Relaxed crystal structures

GeSiS3 (P21/c), relaxed in r2SCAN+rVV10:
{"group": "P2_1/c", "cell": {"a": 7.041, "b": 10.479, "c": 6.56, "beta": 107.11}, "sites": [["Ge", "4e", 0.1247, 0.0431, 0.2775], ["Si", "4e", 0.3088, 0.7243, 0.4862], ["S", "4e", 0.0494, 0.6642, 0.9004], ["S", "4e", 0.2174, 0.5294, 0.4397], ["S", "4e", 0.5087, 0.7353, 0.8039]]}

Sn2GeO6 (Pbcn), relaxed in r2SCAN+rVV10:
{"group": "Pbcn", "cell": {"a": 4.58, "b": 16.805, "c": 5.08}, "sites": [["Sn", "4c", 0, 0.0545, 0.25], ["Ge", "4c", 0, 0.3871, 0.25], ["Sn", "4c", 0, 0.7215, 0.25], ["O", "8d", 0.2751, 0.1295, 0.4403], ["O", "8d", 0.2554, 0.46, 0.4091], ["O", "8d", 0.2745, 0.8013, 0.4135]]}

Sn2GeO6 (P21/c), relaxed in r2SCAN+rVV10:
{"group": "P2_1/c", "cell": {"a": 8.61, "b": 4.579, "c": 16.811, "beta": 117.16}, "sites": [["Ge", "2a", 0, 0, 0], ["Ge", "4e", 0.3341, -0.0013, 0.8476], ["Sn", "4e", 0.0052, -0.0014, 0.3347], ["Sn", "4e", 0.3327, -0.0021, 0.1827], ["Sn", "4e", 0.3374, -0.0031, 0.5173], ["O", "4e", 0.1005, 0.2103, 0.1096], ["O", "4e", 0.1097, 0.231, 0.4527], ["O", "4e", 0.1237, 0.2132, 0.7863], ["O", "4e", 0.2091, 0.7796, 0.0608], ["O", "4e", 0.2325, 0.7575, 0.397], ["O", "4e", 0.225, 0.7808, 0.7359], ["O", "4e", 0.46, 0.2257, 0.1214], ["O", "4e", 0.4385, 0.2464, 0.4457], ["O", "4e", 0.442, 0.228, 0.7879]]}

Sn2GeO6 (P21/c), relaxed in r2SCAN+rVV10:
{"group": "P2_1/c", "cell": {"a": 12.892, "b": 4.582, "c": 16.809, "beta": 127.41}, "sites": [["Sn", "4e", 0.1251, -0.0013, 0.1083], ["Ge", "4e", 0.1258, -0.0015, 0.4419], ["Sn", "4e", 0.1277, -0.0025, 0.7765], ["Ge", "4e", 0.376, -0.002, 0.329], ["Sn", "4e", 0.3755, -0.001, 0.6633], ["Sn", "4e", 0.3777, -0.0029, 0.9978], ["O", "4e", 0.953, 0.2255, 0.0229], ["O", "4e", 0.965, 0.2042, 0.36], ["O", "4e", 0.9494, 0.2021, 0.6808], ["O", "4e", 0.2174, 0.2094, 0.2437], ["O", "4e", 0.2013, 0.2079, 0.5639], ["O", "4e", 0.2052, 0.2261, 0.9071], ["O", "4e", 0.2963, 0.78, 0.2052], ["O", "4e", 0.2833, 0.7818, 0.527], ["O", "4e", 0.2994, 0.7591, 0.8658], ["O", "4e", 0.4562, 0.2276, 0.2813], ["O", "4e", 0.4699, 0.2266, 0.6163], ["O", "4e", 0.454, 0.2469, 0.9388]]}

Sn2GeO6 (P21/c), relaxed in r2SCAN:
{"group": "P2_1/c", "cell": {"a": 12.922, "b": 4.598, "c": 16.847, "beta": 127.47}, "sites": [["Sn", "4e", 0.1252, -0.0014, 0.1082], ["Ge", "4e", 0.1257, -0.0017, 0.4418], ["Sn", "4e", 0.1277, -0.0025, 0.7765], ["Ge", "4e", 0.376, -0.0022, 0.3289], ["Sn", "4e", 0.3755, -0.0011, 0.6631], ["Sn", "4e", 0.3777, -0.003, 0.9977], ["O", "4e", 0.9529, 0.224, 0.0231], ["O", "4e", 0.9648, 0.2029, 0.3601], ["O", "4e", 0.9492, 0.2008, 0.6809], ["O", "4e", 0.2172, 0.2081, 0.2437], ["O", "4e", 0.2011, 0.2067, 0.5639], ["O", "4e", 0.2051, 0.2248, 0.9071], ["O", "4e", 0.2964, 0.7805, 0.2049], ["O", "4e", 0.2834, 0.7825, 0.5268], ["O", "4e", 0.2994, 0.7599, 0.8656], ["O", "4e", 0.456, 0.2269, 0.281], ["O", "4e", 0.4698, 0.2258, 0.6159], ["O", "4e", 0.454, 0.2462, 0.9386]]}

Sn2GeO6 (P321), relaxed in r2SCAN+rVV10:
{"group": "P321", "cell": {"a": 8.606, "c": 4.603}, "sites": [["Sn", "3e", 0.3637, 0, 0], ["Sn", "3f", 0.6995, 0, 0.5], ["Ge", "1a", 0, 0, 0], ["Ge", "2d", "1/3", "2/3", 0.4919], ["O", "6g", 0.0908, 0.2103, 0.2232], ["O", "6g", 0.1236, 0.5832, 0.2627], ["O", "6g", 0.2204, 0.4556, 0.721]]}
